Relaxed structures from a DFT study of the L12 Al3Sc(111) / 7 atomic planes of Ti-terminated rock-salt TiN(111) / L12 Al3Sc(111) junction

They can include metastable forms and reference structures, such as a clean host or a free molecule. Learned potentials proposed many of the starting structures, and made any amorphous part.

The stack (30 Al, 12 N, 10 Sc and 16 Ti atoms), relaxed in r2SCAN under constraints:
68
Lattice="5.848 0 0 -2.924 5.0645 0 0 0 44" pbc="T T F"
Al 1.462 0.844 6.5
Al 4.386 0.844 6.5
Sc 0 3.376 6.5
Al 2.924 3.376 6.5
Al 0 1.688 8.849
Sc 2.924 1.688 8.849
Al -1.462 4.22 8.849
Al 1.462 4.22 8.849
Sc -0.001 0.001 11.23
Al -1.461 2.534 11.209
Al 1.459 2.534 11.211
Al -0.001 5.063 11.21
Al 1.439 0.833 13.573
Al 4.407 0.832 13.576
Sc -0.001 3.378 13.596
Al 2.923 3.404 13.573
Sc 2.92 1.69 15.841
Al -0.003 1.632 16.026
Al -1.516 4.252 16.025
Al 1.51 4.252 16.027
Ti -0.004 3.379 18.242
Ti 1.453 0.843 18.315
Ti 4.388 0.843 18.317
Ti 2.92 3.385 18.316
N 5.845 0.002 19.471
N -1.457 2.539 19.466
N 1.45 2.539 19.466
N -0.004 5.058 19.466
Ti -0.003 1.689 20.688
Ti 2.92 1.691 20.69
Ti -1.467 4.223 20.686
Ti 1.46 4.223 20.688
N 1.459 0.848 21.958
N 4.382 0.847 21.961
N -0.002 3.378 21.955
N 2.92 3.377 21.958
Ti 2.92 0.002 23.227
Ti 5.846 0.002 23.23
Ti 1.459 2.534 23.226
Ti 4.382 2.536 23.227
N -0.011 1.686 24.45
N -1.466 4.223 24.445
N 1.459 4.232 24.449
N 2.929 1.686 24.45
Ti 1.459 0.84 25.6
Ti -0.008 3.381 25.599
Ti 2.926 3.381 25.601
Ti 4.383 0.846 25.674
Al -1.465 2.593 27.89
Al -2.877 5.038 27.891
Al -0.055 5.037 27.889
Sc 1.459 2.535 28.075
Al 1.457 0.821 30.343
Sc 4.38 0.847 30.32
Al -0.028 3.393 30.34
Al 2.94 3.392 30.342
Al -0.008 1.691 32.707
Al 2.92 1.691 32.705
Sc -1.468 4.224 32.685
Al 1.456 4.226 32.705
Al 2.917 0.004 35.067
Al 5.841 0.004 35.067
Sc 1.455 2.537 35.067
Al 4.379 2.537 35.067
Al 1.455 0.848 37.415
Sc 4.379 0.848 37.415
Al -0.007 3.381 37.415
Al 2.917 3.381 37.415

The stack (30 Al, 12 N, 10 Sc and 16 Ti atoms), relaxed in r2SCAN under constraints:
68
Lattice="5.848 0 0 -2.924 5.0645 0 0 0 44" pbc="T T F"
Al 1.462 0.844 6.5
Al 4.386 0.844 6.5
Sc 0 3.376 6.5
Al 2.924 3.376 6.5
Al 0 1.688 8.849
Sc 2.924 1.688 8.849
Al -1.462 4.22 8.849
Al 1.462 4.22 8.849
Sc -0.001 0.001 11.23
Al -1.461 2.534 11.209
Al 1.459 2.534 11.211
Al -0.001 5.064 11.21
Al 1.439 0.833 13.574
Al 4.407 0.832 13.576
Sc -0.001 3.378 13.596
Al 2.923 3.404 13.573
Sc 2.92 1.69 15.841
Al -0.003 1.632 16.026
Al -1.516 4.252 16.025
Al 1.51 4.252 16.026
Ti -0.003 3.379 18.241
Ti 1.453 0.843 18.315
Ti 4.388 0.843 18.315
Ti 2.92 3.385 18.315
N 5.845 0.002 19.471
N -1.457 2.539 19.467
N 1.451 2.539 19.466
N -0.004 5.058 19.467
Ti -0.003 1.689 20.688
Ti 2.92 1.691 20.69
Ti -1.466 4.223 20.687
Ti 1.459 4.223 20.688
N 1.459 0.848 21.957
N 4.381 0.847 21.957
N -0.003 3.378 21.954
N 2.92 3.377 21.957
Ti 2.921 0.003 23.228
Ti 5.844 0.003 23.23
Ti 1.459 2.534 23.227
Ti 4.382 2.534 23.227
N -1.466 4.223 24.441
N -0.01 1.687 24.451
N 2.928 1.686 24.452
N 1.458 4.231 24.451
Ti 1.459 0.842 25.593
Ti -0.008 3.381 25.593
Ti 2.924 3.381 25.594
Ti 4.383 0.847 25.682
Al -1.465 2.567 27.889
Al -2.897 5.049 27.888
Al -0.032 5.049 27.887
Sc 1.459 2.533 28.123
Al -0.017 1.679 30.392
Al 2.939 1.678 30.39
Sc -1.463 4.219 30.366
Al 1.461 4.239 30.394
Al 1.461 0.843 32.745
Sc 4.385 0.844 32.739
Al -0.001 3.375 32.745
Al 2.923 3.375 32.746
Sc 1.46 2.531 35.113
Al 4.384 2.531 35.113
Al -0.002 5.064 35.113
Al 2.922 5.064 35.113
Al -0.002 1.687 37.462
Al 2.922 1.687 37.462
Sc -1.464 4.219 37.462
Al 1.46 4.219 37.462

The stack (30 Al, 12 N, 10 Sc and 16 Ti atoms), relaxed in r2SCAN under constraints:
68
Lattice="5.848 0 0 -2.924 5.0645 0 0 0 44" pbc="T T F"
Al 1.462 0.844 6.5
Al 4.386 0.844 6.5
Sc 0 3.376 6.5
Al 2.924 3.376 6.5
Al 0 1.688 8.849
Sc 2.924 1.688 8.849
Al -1.462 4.22 8.849
Al 1.462 4.22 8.849
Sc 0.001 0.001 11.223
Al 2.924 0 11.217
Al -1.461 2.532 11.216
Al 1.462 2.532 11.217
Al 1.447 0.835 13.57
Al 4.403 0.835 13.573
Sc 0.001 3.376 13.596
Al 2.924 3.396 13.568
Sc 2.922 1.69 15.839
Al -0.002 1.723 16.074
Al -1.434 4.206 16.074
Al 1.432 4.206 16.075
Ti -0.001 0.003 18.282
Ti -1.46 2.538 18.368
Ti 1.456 2.538 18.368
Ti -0.002 5.063 18.369
N 1.453 0.843 19.51
N 4.391 0.843 19.511
N -0.002 3.379 19.52
N 2.922 3.387 19.511
Ti -0.002 1.692 20.734
Ti 2.922 1.691 20.733
Ti -1.463 4.224 20.734
Ti 1.46 4.224 20.734
N -0.002 0.003 22.007
N 2.922 0.003 22.005
N -1.464 2.536 22.005
N 1.46 2.535 22.005
Ti 1.462 0.848 23.274
Ti 4.383 0.848 23.274
Ti -0.002 3.379 23.273
Ti 2.922 3.378 23.274
N -0.002 1.682 24.495
N 2.922 1.691 24.49
N -1.472 4.228 24.496
N 1.468 4.228 24.495
Ti 2.922 0.01 25.647
Ti 1.466 2.532 25.647
Ti 4.379 2.532 25.647
Ti -0.002 0.003 25.721
Al 1.512 0.877 27.935
Al 4.334 0.876 27.937
Al 2.923 3.32 27.936
Sc -0.001 3.379 28.121
Sc 0.001 0.002 30.366
Al 2.925 0.028 30.389
Al 1.486 2.521 30.386
Al 4.365 2.522 30.388
Sc 2.926 1.69 32.731
Al 0.001 1.688 32.751
Al -1.462 4.222 32.751
Al 1.465 4.223 32.752
Al 1.464 0.845 35.113
Al 4.388 0.845 35.113
Sc 0.002 3.377 35.113
Al 2.926 3.377 35.113
Sc 0.002 0.001 37.461
Al 2.926 0.001 37.461
Al -1.46 2.533 37.461
Al 1.464 2.533 37.461

The stack (30 Al, 12 N, 10 Sc and 16 Ti atoms), relaxed in r2SCAN under constraints:
68
Lattice="5.848 0 0 -2.924 5.0645 0 0 0 44" pbc="T T F"
Al 1.462 0.844 6.5
Al 4.386 0.844 6.5
Sc 0 3.376 6.5
Al 2.924 3.376 6.5
Al 0 1.688 8.849
Sc 2.924 1.688 8.849
Al -1.462 4.22 8.849
Al 1.462 4.22 8.849
Sc 0.001 0.001 11.223
Al 2.924 0 11.217
Al -1.462 2.532 11.216
Al 1.462 2.532 11.217
Al 1.447 0.835 13.57
Al 4.403 0.834 13.573
Sc 0 3.376 13.596
Al 2.924 3.396 13.569
Sc 2.922 1.69 15.839
Al -0.002 1.724 16.074
Al -1.434 4.205 16.074
Al 1.431 4.206 16.075
Ti -0.001 0.003 18.28
Ti -1.46 2.538 18.368
Ti 1.456 2.538 18.368
Ti -0.002 5.063 18.368
N 1.453 0.844 19.511
N 4.391 0.843 19.511
N -0.002 3.379 19.521
N 2.922 3.387 19.511
Ti -0.002 1.691 20.734
Ti 2.921 1.691 20.735
Ti -1.464 4.224 20.734
Ti 1.46 4.224 20.733
N -0.001 0.004 22.004
N 2.921 0.005 22.004
N 1.461 2.534 22.005
N 4.383 2.535 22.005
Ti 1.461 0.847 23.274
Ti 4.384 0.847 23.275
Ti -0.002 3.379 23.275
Ti 2.923 3.379 23.275
N -0.009 1.695 24.498
N 2.929 1.695 24.498
N -1.464 4.216 24.498
N 1.46 4.224 24.488
Ti 2.926 0.001 25.641
Ti 5.842 0.001 25.641
Ti 1.46 2.54 25.641
Ti -1.464 2.535 25.729
Al 4.384 0.815 27.935
Al 0.027 3.397 27.934
Al 2.892 3.398 27.935
Sc 1.46 0.848 28.17
Al -0.021 1.704 30.436
Al 2.936 1.703 30.439
Al -1.466 4.207 30.44
Sc 1.458 4.227 30.413
Al -0.004 0.006 32.792
Al 2.92 0.006 32.792
Al 1.458 2.538 32.792
Sc 4.382 2.537 32.786
Sc 1.459 0.85 35.16
Al 4.383 0.85 35.16
Al -0.003 3.382 35.16
Al 2.921 3.382 35.16
Al -0.003 1.694 37.508
Al 2.921 1.694 37.508
Al -1.465 4.226 37.508
Sc 1.459 4.226 37.508

The stack (30 Al, 12 N, 10 Sc and 16 Ti atoms), relaxed in r2SCAN under constraints:
68
Lattice="5.848 0 0 -2.924 5.0645 0 0 0 44" pbc="T T F"
Al 1.462 0.844 6.5
Al 4.386 0.844 6.5
Sc 0 3.376 6.5
Al 2.924 3.376 6.5
Al 0 1.688 8.849
Sc 2.924 1.688 8.849
Al -1.462 4.22 8.849
Al 1.462 4.22 8.849
Sc -0.001 0.001 11.231
Al -1.461 2.534 11.209
Al 1.46 2.533 11.211
Al -0.001 5.064 11.21
Al 1.439 0.833 13.573
Al 4.407 0.832 13.576
Sc -0.001 3.377 13.596
Al 2.923 3.403 13.573
Sc 2.92 1.69 15.84
Al -0.003 1.632 16.027
Al -1.516 4.251 16.026
Al 1.51 4.252 16.027
Ti -0.004 3.379 18.243
Ti 1.453 0.843 18.316
Ti 4.388 0.843 18.316
Ti 2.92 3.385 18.316
N 5.844 0.003 19.471
N -1.458 2.539 19.466
N 1.45 2.539 19.466
N -0.004 5.058 19.466
Ti -0.004 1.689 20.686
Ti 2.92 1.691 20.688
Ti -1.467 4.223 20.686
Ti 1.46 4.223 20.687
N 1.459 0.847 21.957
N 4.381 0.847 21.957
N -0.004 3.379 21.953
N 2.92 3.378 21.957
Ti 5.844 0.003 23.227
Ti -1.461 2.538 23.234
Ti 1.454 2.538 23.234
Ti -0.004 5.062 23.234
N -0.004 1.698 24.441
N 2.92 1.691 24.437
N -1.459 4.219 24.441
N 1.451 4.219 24.441
Ti 1.45 0.842 25.596
Ti 4.391 0.842 25.595
Ti 2.92 3.389 25.595
Ti -0.004 3.379 25.685
Al -0.004 1.63 27.927
Al -1.517 4.252 27.928
Al 1.511 4.253 27.926
Sc 2.92 1.69 28.083
Sc -0.002 3.378 30.349
Al 1.44 0.834 30.357
Al 4.405 0.833 30.356
Al 2.922 3.402 30.358
Sc -0.001 0.001 32.702
Al 2.923 0 32.726
Al -1.461 2.534 32.727
Al 1.46 2.534 32.726
Al 0 1.689 35.087
Sc 2.924 1.689 35.087
Al -1.462 4.221 35.087
Al 1.462 4.221 35.087
Al 1.462 0.845 37.435
Al 4.386 0.845 37.435
Sc 0 3.377 37.435
Al 2.924 3.377 37.435

The stack (30 Al, 12 N, 10 Sc and 16 Ti atoms), relaxed in r2SCAN under constraints:
68
Lattice="5.848 0 0 -2.924 5.0645 0 0 0 44" pbc="T T F"
Al 1.462 0.844 6.5
Al 4.386 0.844 6.5
Sc 0 3.376 6.5
Al 2.924 3.376 6.5
Al 0 1.688 8.849
Sc 2.924 1.688 8.849
Al -1.462 4.22 8.849
Al 1.462 4.22 8.849
Sc -0.001 0.001 11.234
Al -1.461 2.533 11.208
Al 1.46 2.533 11.209
Al -0.001 5.064 11.209
Al 1.441 0.834 13.578
Al 4.405 0.833 13.58
Sc -0.002 3.377 13.587
Al 2.922 3.401 13.578
Sc 2.92 1.689 15.852
Al -0.003 1.629 16.008
Al -1.517 4.252 16.008
Al 1.511 4.252 16.009
Ti 1.45 0.841 18.34
Ti 4.391 0.841 18.341
Ti -0.003 3.378 18.251
Ti 2.92 3.388 18.34
N -0.004 1.698 19.495
N 2.92 1.69 19.499
N -1.459 4.218 19.495
N 1.452 4.218 19.495
Ti 5.845 0.002 20.709
Ti -1.461 2.537 20.702
Ti 1.454 2.537 20.702
Ti -0.004 5.061 20.702
N 1.459 0.846 21.979
N 4.381 0.846 21.978
N -0.004 3.378 21.983
N 2.92 3.377 21.979
Ti -0.004 1.688 23.249
Ti 2.92 1.69 23.248
Ti -1.467 4.223 23.249
Ti 1.46 4.223 23.249
N 5.845 0.002 24.465
N -1.457 2.539 24.47
N 1.45 2.539 24.47
N -0.004 5.057 24.469
Ti 1.453 0.842 25.62
Ti 4.388 0.843 25.619
Ti 2.92 3.384 25.62
Ti -0.004 3.378 25.693
Al -0.003 1.631 27.909
Al -1.516 4.251 27.91
Al 1.51 4.251 27.909
Sc 2.921 1.689 28.095
Sc -0.001 3.377 30.339
Al 1.44 0.832 30.362
Al 4.407 0.831 30.36
Al 2.923 3.403 30.363
Sc 0 0 32.705
Al -1.461 2.533 32.726
Al 1.46 2.533 32.725
Al -0.001 5.063 32.725
Al 0 1.687 35.087
Sc 2.924 1.687 35.087
Al -1.462 4.22 35.087
Al 1.462 4.22 35.087
Al 1.462 0.843 37.435
Al 4.386 0.843 37.435
Sc 0 3.376 37.435
Al 2.924 3.376 37.435

One of the parted halves (15 Al, 12 N, 5 Sc and 16 Ti atoms), relaxed in r2SCAN with the first 8 atoms held:
48
Lattice="5.848 0 0 -2.924 5.0645 0 0 0 44" pbc="T T F"
Al 1.462 0.844 6.5
Al 4.386 0.844 6.5
Sc 0 3.376 6.5
Al 2.924 3.376 6.5
Al 0 1.688 8.849
Sc 2.924 1.688 8.849
Al -1.462 4.22 8.849
Al 1.462 4.22 8.849
Al -1.462 2.531 11.21
Al 1.459 2.531 11.211
Al -0.002 5.061 11.211
Sc 2.923 5.063 11.231
Al 1.438 0.827 13.575
Al 4.407 0.825 13.577
Sc -0.002 3.372 13.596
Al 2.922 3.396 13.574
Sc 2.92 1.678 15.843
Al -0.004 1.619 16.026
Al -1.517 4.239 16.026
Al 1.51 4.239 16.028
Ti -0.004 3.364 18.24
Ti 1.451 0.827 18.314
Ti 4.387 0.828 18.314
Ti 2.919 3.37 18.314
N 1.45 2.523 19.468
N 4.389 2.523 19.468
N -0.005 5.042 19.468
N 2.919 5.051 19.475
Ti -0.005 1.674 20.687
Ti 2.919 1.675 20.689
Ti -1.468 4.207 20.687
Ti 1.457 4.207 20.687
N 1.458 0.831 21.953
N 4.38 0.831 21.953
N -0.005 3.363 21.951
N 2.919 3.361 21.953
Ti 1.458 2.519 23.23
Ti 4.381 2.519 23.23
Ti -0.005 5.051 23.23
Ti 2.919 5.051 23.233
N -0.005 1.675 24.45
N 2.919 1.674 24.45
N -1.466 4.207 24.45
N 1.457 4.207 24.45
Ti 1.458 0.831 25.595
Ti 4.382 0.831 25.594
Ti -0.004 3.363 25.593
Ti 2.92 3.363 25.595

One of the parted halves (15 Al, 12 N, 5 Sc and 16 Ti atoms, net moment 2.4 μB), relaxed in r2SCAN with the first 8 atoms held:
48
Lattice="5.848 0 0 -2.924 5.0645 0 0 0 44" pbc="T T F"
Al 1.462 0.844 6.5
Al 4.386 0.844 6.5
Sc 0 3.376 6.5
Al 2.924 3.376 6.5
Al 0 1.688 8.849
Sc 2.924 1.688 8.849
Al -1.462 4.22 8.849
Al 1.462 4.22 8.849
Sc -0.001 0.002 11.23
Al 2.923 0.001 11.21
Al -1.461 2.535 11.209
Al 1.46 2.534 11.211
Al 1.439 0.836 13.573
Al 4.407 0.835 13.576
Sc -0.001 3.38 13.596
Al 2.923 3.406 13.573
Sc 2.921 1.693 15.841
Al -0.003 1.635 16.026
Al -1.516 4.255 16.025
Al 1.51 4.255 16.026
Ti -0.004 3.383 18.241
Ti 1.452 0.847 18.314
Ti 4.388 0.847 18.314
Ti 2.92 3.389 18.314
N -0.004 0.006 19.471
N -1.458 2.543 19.465
N 1.45 2.543 19.465
N -0.004 5.061 19.465
Ti -0.004 1.693 20.685
Ti 2.92 1.694 20.686
Ti -1.467 4.226 20.685
Ti 1.459 4.226 20.685
N 1.459 0.851 21.955
N 4.381 0.851 21.955
N -0.004 3.382 21.953
N 2.92 3.381 21.955
Ti -0.004 0.006 23.23
Ti 2.92 0.006 23.227
Ti -1.466 2.538 23.227
Ti 1.458 2.538 23.227
N -0.004 1.695 24.449
N -1.465 4.226 24.45
N 1.458 4.226 24.45
N 2.92 1.694 24.45
Ti 1.458 0.851 25.6
Ti 4.383 0.851 25.6
Ti -0.003 3.382 25.598
Ti 2.921 3.383 25.6

One of the parted halves (15 Al and 5 Sc atoms), relaxed in r2SCAN with the first 8 atoms held:
20
Lattice="5.848 0 0 -2.924 5.0645 0 0 0 44" pbc="T T F"
Al 2.917 0.004 35.067
Al 5.841 0.004 35.067
Sc 1.455 2.537 35.067
Al 4.379 2.537 35.067
Al 1.455 0.848 37.415
Sc 4.379 0.848 37.415
Al -0.007 3.381 37.415
Al 2.917 3.381 37.415
Al -1.464 2.572 27.883
Al -2.894 5.048 27.879
Al -0.041 5.045 27.881
Sc 1.458 2.533 28.032
Al 1.454 0.815 30.315
Al -0.033 3.393 30.311
Al 2.942 3.393 30.314
Sc 4.378 0.846 30.361
Al -0.003 1.693 32.701
Al 2.913 1.694 32.701
Sc -1.469 4.223 32.695
Al 1.455 4.218 32.701
